Relaxed surfaces of SiBPC (R3m)

Miller indices refer to the conventional cell with roughly a = 3.1 Å, c = 15.5 Å. A slab's termination, or an adsorbate's site, needn't be the most stable one. Unless it was free, the lattice is the bulk crystal's, which may come from another functional.

A (01-12) slab (6 B, 6 C, 6 P and 6 Si atoms), relaxed in r2SCAN+rVV10 with the first 8 atoms held:
24
Lattice="3.1454 0 0 0 5.538 0 0 0 27.3324" pbc="T T F"
Si 0 3.756 12.007
B 1.573 1.336 12.128
C 1.573 2.919 12.677
P 0 0.366 12.752
Si 1.573 2.863 14.58
B 0 0.442 14.701
C 0 2.026 15.251
P 1.573 5.01 15.326
Si 0 5.435 6.67
B 1.573 3.116 7.358
C 1.573 4.633 7.524
P 0 2.056 7.553
Si 1.573 4.645 9.42
B 0 2.256 9.587
C 0 3.821 10.121
P 1.573 1.263 10.167
Si 0 1.936 17.191
B 1.573 5.076 17.226
C 1.573 1.082 17.798
P 0 4.184 17.949
Si 1.573 0.53 19.618
C 0 4.937 19.72
B 0 3.454 20.336
P 1.573 2.499 20.814

A (11-20) slab (7 B, 7 C, 7 P and 7 Si atoms), relaxed in r2SCAN+rVV10:
28
Lattice="5.4481 0 0 1.816 5.2318 0 0 0 23.1563" pbc="T T F"
P 5.488 2.323 6.592
C 3.567 4.605 6.979
B 3.787 3.108 7.098
Si 0.157 0.158 7.178
P 2.682 2.244 8.385
B 6.322 2.97 8.378
C 6.301 4.627 8.448
Si 4.516 5.228 8.416
P 5.423 2.252 9.978
B 3.609 2.982 10
C 3.619 4.644 10.017
Si 7.251 5.204 10.031
P 2.7 2.251 11.578
B 6.328 2.956 11.578
C 6.324 4.628 11.578
Si 4.512 5.209 11.578
C 3.619 4.644 13.14
Si 7.251 5.204 13.126
P 5.423 2.252 13.178
B 3.609 2.982 13.157
C 6.301 4.627 14.709
Si 4.516 5.228 14.741
P 2.682 2.244 14.772
B 6.322 2.97 14.778
Si 0.157 0.158 15.978
B 3.787 3.108 16.059
C 3.567 4.605 16.177
P 5.488 2.323 16.565

A (01-18) slab (7 B, 7 C, 7 P and 7 Si atoms), relaxed in r2SCAN+rVV10 with the first 12 atoms held:
28
Lattice="3.1454 0 0 0 8.952 0 0 0 23.571" pbc="T T F"
Si 0 4.534 10.044
C 1.573 3.464 10.111
B 0 0.274 10.343
P 1.573 8.073 10.296
Si 1.573 2.324 11.636
C 0 1.253 11.703
P 0 5.863 11.888
B 1.573 7.015 11.935
Si 0 0.113 13.228
C 1.573 7.995 13.295
P 1.573 3.652 13.48
B 0 4.805 13.527
P 1.573 3.541 6.878
C 1.573 7.947 7.108
Si 0 8.773 7.183
B 0 4.502 7.431
Si 1.573 6.681 8.441
C 0 5.648 8.506
P 0 1.437 8.681
B 1.573 2.565 8.711
Si 1.573 6.895 14.828
C 0 5.875 14.85
P 0 1.411 15.139
B 1.573 2.558 15.188
Si 0 4.55 16.145
C 1.573 3.74 16.282
B 0 8.903 16.335
P 1.573 7.968 16.858

A (01-15) slab (7 B, 7 C, 7 P and 7 Si atoms), relaxed in r2SCAN+rVV10 with the first 10 atoms held:
28
Lattice="3.1454 0 0 1.5727 6.927 0 0 0 27.163" pbc="T T F"
P 1.573 1.506 11.194
Si 1.573 4.931 11.762
C 3.145 3.905 12.073
B 1.573 0.853 13.032
P 1.573 6.648 13.252
Si 3.145 3.146 13.819
C 1.573 2.119 14.131
B 1.573 5.995 15.09
P 3.145 4.862 15.309
Si 1.573 1.36 15.877
P 1.573 4.978 6.894
B 3.145 6.038 7.193
Si 3.145 1.511 7.739
C 1.573 0.511 7.913
B 1.573 4.418 8.876
P 3.145 3.288 9.121
Si 3.145 6.697 9.726
C 1.573 5.662 9.999
B 3.145 2.648 10.978
C 3.145 0.353 16.158
B 3.145 4.19 17.158
P 1.573 3.048 17.424
Si 1.573 6.575 17.924
C 3.145 5.555 18.128
B 1.573 2.162 19.421
P 3.145 1.064 19.637
Si 3.145 4.577 19.695
C 1.573 3.677 19.816

A (01-15) slab (7 B, 7 C, 7 P and 7 Si atoms), relaxed in r2SCAN+rVV10 with the first 10 atoms held:
28
Lattice="3.1454 0 0 1.5727 6.927 0 0 0 27.163" pbc="T T F"
P 1.573 1.506 11.194
Si 1.573 4.931 11.762
C 3.145 3.905 12.073
B 1.573 0.853 13.032
P 1.573 6.648 13.252
Si 3.145 3.146 13.819
C 1.573 2.119 14.131
B 1.573 5.995 15.09
P 3.145 4.862 15.309
Si 1.573 1.36 15.877
P 1.573 4.978 6.897
B 3.145 6.04 7.191
Si 3.145 1.513 7.739
C 1.573 0.512 7.909
B 1.573 4.418 8.876
P 3.145 3.287 9.122
Si 3.145 6.698 9.725
C 1.573 5.662 9.998
B 3.145 2.648 10.979
C 3.145 0.351 16.154
B 3.145 4.194 17.168
P 1.573 3.044 17.42
Si 1.573 6.589 17.927
C 3.145 5.565 18.145
B 1.573 2.242 19.413
P 3.145 1.128 19.608
Si 3.145 4.588 19.715
C 1.573 3.737 19.921
